Relaxed crystal structures

Lu3Pd2PtPb3 (P-62m), relaxed in r2SCAN:
{"group": "P-62m", "cell": {"a": 7.646, "c": 3.884}, "sites": [["Lu", "3f", 0.3945, 0, 0], ["Pb", "3g", 0.7301, 0, 0.5], ["Pt", "1a", 0, 0, 0], ["Pd", "2d", "1/3", "2/3", 0.5]]}

LuPdPb (P-62m), relaxed in PBE:
{"group": "P-62m", "cell": {"a": 7.823, "c": 3.799}, "sites": [["Lu", "3f", 0.3974, 0, 0], ["Pb", "3g", 0.7299, 0, 0.5], ["Pd", "1a", 0, 0, 0], ["Pd", "2d", "1/3", "2/3", 0.5]]}

LuPdGe (P-62m), relaxed in r2SCAN:
{"group": "P-62m", "cell": {"a": 7.122, "c": 3.796}, "sites": [["Lu", "3f", 0.4034, 0, 0], ["Ge", "3g", 0.7415, 0, 0.5], ["Pd", "1a", 0, 0, 0], ["Pd", "2d", "1/3", "2/3", 0.5]]}

CaLuPd (P-62m), relaxed in PBE:
{"group": "P-62m", "cell": {"a": 7.611, "c": 4.616}, "sites": [["Ca", "3f", 0.4117, 0, 0], ["Lu", "3g", 0.7461, 0, 0.5], ["Pd", "1a", 0, 0, 0], ["Pd", "2d", "1/3", "2/3", 0.5]]}

SrLuPd (P-62m), relaxed in r2SCAN:
{"group": "P-62m", "cell": {"a": 7.688, "c": 4.841}, "sites": [["Sr", "3f", 0.4117, 0, 0], ["Lu", "3g", 0.7509, 0, 0.5], ["Pd", "1a", 0, 0, 0], ["Pd", "2d", "1/3", "2/3", 0.5]]}

LuPdCd (P-62m), relaxed in PBE:
{"group": "P-62m", "cell": {"a": 7.64, "c": 3.769}, "sites": [["Lu", "3f", 0.3996, 0, 0], ["Cd", "3g", 0.735, 0, 0.5], ["Pd", "1a", 0, 0, 0], ["Pd", "2d", "1/3", "2/3", 0.5]]}

Lu3Mg3RhPd2 (P-62m), relaxed in PBE:
{"group": "P-62m", "cell": {"a": 7.285, "c": 4.061}, "sites": [["Lu", "3f", 0.4036, 0, 0], ["Mg", "3g", 0.7548, 0, 0.5], ["Rh", "1a", 0, 0, 0], ["Pd", "2d", "1/3", "2/3", 0.5]]}
